Relaxed point defects in TaV5C4 (C2/m)

Each is one defect in a periodic cell, named by the atoms that it adds and removes. Nearby atoms may have rearranged, and its site needn't be the most stable one. Unless it was free, the lattice is the bulk crystal's, which may come from another functional.

One interstitial C atom (C29Ta7V35), relaxed in r2SCAN with the lattice free:
71
Lattice="-4.8443 -4.4432 -5.7397 6.4233 -7.3994 0.0316 -8.0074 -1.4806 5.671" pbc="T T T"
C -2.763 -7.406 -5.164
V -0.793 -10.363 -4.878
C 1.196 -10.361 -4.174
C -5.204 -5.922 -4.195
V -3.167 -8.894 -3.835
V -3.177 -5.941 -3.837
V 0.803 -8.892 -2.852
V -5.659 -7.403 -2.882
V -5.633 -4.437 -2.888
V 0.803 -5.954 -2.844
V -1.688 -10.348 -1.878
V -1.666 -7.372 -1.902
V -8.12 -5.934 -1.913
V -1.609 -4.4 -1.905
V -1.616 -1.528 -1.908
C -6.087 -8.883 -1.571
C -6.084 -5.923 -1.571
C 0.345 -10.361 -1.533
C 0.355 -7.406 -1.528
C 0.392 -4.446 -1.506
V -4.077 -11.84 -0.904
V -4.059 -8.881 -0.866
V -4.062 -5.927 -0.862
V 2.364 -7.406 -0.819
V 2.355 -4.441 -0.807
V -4.06 -2.965 -0.847
C -2.084 -8.864 -0.574
C -8.514 -7.416 -0.595
C -2.083 -5.933 -0.553
C -8.513 -4.442 -0.601
C 4.336 -7.398 -0.522
C -2.074 -2.966 -0.533
Ta -6.443 -10.363 -0.037
Ta -0.01 -8.887 0.003
Ta -6.441 -7.401 -0.035
Ta 6.41 -7.397 0.04
Ta -0.004 -5.929 0.012
Ta -6.418 -4.445 -0.048
Ta 0.009 -2.964 0.039
C -4.363 -10.348 0.483
C -4.351 -7.407 0.513
C -10.785 -5.934 0.459
C -4.345 -4.445 0.522
C 2.079 -8.884 0.558
C 2.077 -5.927 0.565
V -8.791 -8.875 0.794
V -2.368 -7.425 0.823
V -8.815 -5.86 0.842
V -2.363 -4.458 0.817
V -2.361 -1.474 0.816
V -2.391 -10.42 0.872
C -6.785 -8.884 1.498
C -0.358 -7.404 1.538
C -6.757 -5.925 1.513
C -0.353 -4.446 1.546
C -6.754 -2.967 1.517
V -4.756 -8.864 1.848
V -4.747 -5.928 1.846
V -11.135 -4.441 1.767
V 1.68 -7.409 1.896
V -4.741 -2.965 1.859
C -9.227 -4.442 2.329
V -7.342 -4.444 2.799
V -0.778 -8.861 2.858
V -0.808 -5.915 2.854
V -3.265 -7.422 3.808
V -3.278 -4.454 3.808
C -1.248 -7.403 4.167
C -7.619 -2.962 4.164
V -5.641 -2.964 4.866
C -3.672 -5.927 5.145
